Relaxed structures: amorphous Hf81Lu19 oxynitride with 50% N

A learned potential made each cell by melting and quenching, and DFT then relaxed it at 0 K.

A cell of the glass, with its volume free (Hf33Lu7N31O30), relaxed in r2SCAN+rVV10:
101
Lattice="11.0162 0 0 0 11.0162 0 0 0 11.0162" pbc="T T T"
O 9.381 8.734 0.036
O 5.12 0.922 0.076
N 2.57 2.037 0.154
N 8.659 4.788 0.421
Lu 2.626 5.779 0.413
N 4.192 7.315 0.483
Hf 8.309 10.75 0.455
Hf 8.604 6.89 0.632
Hf 10.663 4.429 0.76
Hf 0.3 8.745 0.883
Lu 0.445 1.094 1.019
Hf 7.732 3.059 1.151
Lu 5.733 5.759 1.271
O 4.002 4.35 1.369
O 10.497 6.73 1.369
O 5.614 9.356 1.409
O 3.32 10.526 1.562
O 1.763 7.544 1.759
O 7.065 1.075 1.901
Hf 3.528 8.554 2.013
Hf 5.107 0.417 2.082
N 1.208 4.576 2.142
N 9.411 2.314 2.217
N 7.453 6.874 2.364
O 8.216 9.691 2.35
N 0.133 10.062 2.37
Hf 2.732 3.132 2.573
O 6.537 3.951 2.563
N 1.261 1.664 2.996
Hf 6.583 8.635 3.106
N 4.37 1.906 3.225
Hf 0.43 6.3 3.196
O 4.739 7.589 3.402
N 9.977 4.951 3.733
Hf 7.942 1.399 3.809
Hf 10.66 2.994 3.825
Hf 9.772 9.549 3.781
O 2.67 9.111 3.861
O 5.697 10.509 3.941
O 3.41 4.383 3.998
Hf 1.628 10.873 4.003
Hf 8.394 6.214 4.09
Hf 5.424 3.94 4.328
N 10.072 7.638 4.322
O 1.716 6.649 4.746
O 8.269 10.675 4.82
N 6.582 2.283 4.95
O 7.248 7.921 4.893
Hf 4.77 1.146 5.173
N 9.3 2.199 5.186
N 6.987 5.152 5.208
Hf 3.496 7.636 5.192
O 1.05 2.948 5.345
N 0.011 10.433 5.262
N 2.892 0.387 5.691
Lu 2.119 4.744 5.841
O 4.373 2.987 6.001
Lu 6.853 9.561 6.244
N 4.121 5.865 6.279
Lu 0.365 7.994 6.253
O 4.906 8.582 6.269
Hf 9.559 0.477 6.362
Lu 7.746 3.347 6.539
Hf 6.066 6.426 6.59
O 2.367 8.596 6.676
Hf 1.613 1.645 6.863
O 0.388 5.955 6.949
O 5.487 0.124 6.96
Hf 3.62 10.076 7.339
O 8.634 9.957 7.36
N 2.189 3.388 7.702
N 10.796 1.206 7.835
O 7.886 1.469 7.813
O 7.042 7.91 7.752
Hf 4.348 3.968 7.898
N 6.32 4.855 7.875
O 10.709 8.756 8.254
O 9.073 3.951 8.42
N 2.268 0.278 8.455
Hf 10.525 5.41 8.611
N 5.03 2.303 8.867
Hf 8.588 8.617 8.909
Hf 6.199 0.678 8.992
Hf 0.408 10.453 9.02
N 4.552 9.933 9.247
Hf 9.467 1.934 9.305
N 9.113 6.609 9.268
Hf 7.478 5.181 9.514
Hf 1.727 3.354 9.684
N 3.513 4.475 9.772
N 7.219 9.918 10.019
N 0.793 5.248 10.204
Hf 3.165 0.075 10.384
N 9.974 0.171 10.353
O 7.746 1.677 10.506
N 6.786 6.868 10.544
Hf 5.565 8.549 10.464
N 10.86 2.778 10.574
N 1.454 9.934 10.741
Hf 4.512 2.981 10.79
O 6.284 4.058 10.886

A cell of the glass, with its volume free (Hf32Lu8N30O31), relaxed in r2SCAN+rVV10:
101
Lattice="11.1385 0 0 0 11.1385 0 0 0 11.1385" pbc="T T T"
O 8.894 1.427 0.232
O 8.299 9.976 0.24
O 7.749 3.644 0.261
N 10.568 7.95 0.375
N 5.695 5.314 0.744
N 5.77 8.745 0.846
Hf 9.764 6.156 0.911
N 2.75 4.432 0.956
N 5.838 0.753 1.077
O 3.01 10.303 1.136
O 3.112 1.71 1.159
Hf 0.9 3.784 1.196
Hf 6.724 7.005 1.494
O 3.173 7.176 1.634
Hf 9.795 9.3 1.747
O 10.998 10.97 1.804
Hf 6.856 10.24 1.881
Hf 1.712 0.705 2.115
Hf 4.087 8.87 2.059
Hf 4.097 5.311 2.194
Hf 7.114 4.056 2.259
O 8.121 8.345 2.326
N 0.015 5.373 2.368
N 8.282 5.699 2.485
O 5.174 3.535 2.705
N 0.587 2.388 2.784
Lu 4.699 1.513 2.863
Hf 9.881 1.183 2.991
Lu 1.466 7.051 2.999
N 8.45 10.835 3.133
N 8.675 2.893 3.195
N 5.684 6.921 3.328
O 10.858 8.47 3.252
N 5.473 10.039 3.468
O 2.949 8.768 3.817
N 2.704 0.802 3.905
Hf 10.107 4.451 3.853
N 2.993 5.724 3.954
O 6.165 1.203 4.433
Hf 7.55 6.474 4.378
N 6.832 4.543 4.646
O 10.766 0.864 4.79
Lu 4.21 7.298 4.841
Hf 7.265 10.514 4.851
Hf 1.372 2.02 5.025
Hf 7.456 2.626 4.989
Lu 3.818 10.421 5.01
O 0.562 3.958 5.126
N 9.581 6.022 5.084
Hf 10.224 8.01 5.053
O 0.988 7.066 5.25
N 8.2 8.571 5.271
Hf 2.245 5.001 5.697
O 2.974 3.112 5.94
O 8.319 0.715 6.117
O 9.068 3.366 6.145
O 4.39 5.749 6.279
O 6.075 9.742 6.447
O 11.01 9.194 6.509
Hf 6.058 4.737 6.685
Lu 10.44 0.136 6.84
N 6.266 2.726 6.831
N 3.409 8.623 6.819
O 4.133 0.349 6.902
N 7.468 6.235 6.86
O 1.126 1.278 6.963
Hf 9.215 5.233 7.103
Hf 1.504 7.967 7.062
Hf 7.382 8.294 7.203
N 2.111 6.051 7.443
Lu 4.157 2.309 7.658
Hf 8.083 2.197 7.771
Hf 4.672 9.838 7.919
O 10.265 6.523 8.234
Hf 4.096 6.565 8.248
N 5.716 7.967 8.555
N 10.053 1.661 8.686
N 5.156 4.822 8.668
N 8.416 9.209 8.712
N 8.439 4.024 8.758
O 1.1 7.959 9.036
Hf 1.161 1.763 9.068
N 2.281 3.456 9.08
N 7.345 0.926 9.182
O 10.799 10.261 9.246
O 2.722 0.571 9.396
Lu 1.147 5.696 9.363
Hf 10.306 8.299 9.473
Hf 9.086 0.022 9.842
O 5.151 10.311 9.817
O 3.172 6.13 9.943
Lu 6.951 5.25 9.954
O 4.864 2.303 10.073
Hf 6.856 8.748 10.159
Hf 9.626 3.081 10.298
Hf 3.784 4.178 10.306
Hf 6.766 1.878 10.835
N 7.909 7.024 10.798
Hf 3.992 0.427 10.919
O 0.403 2.236 10.945
N 10.694 4.777 10.852
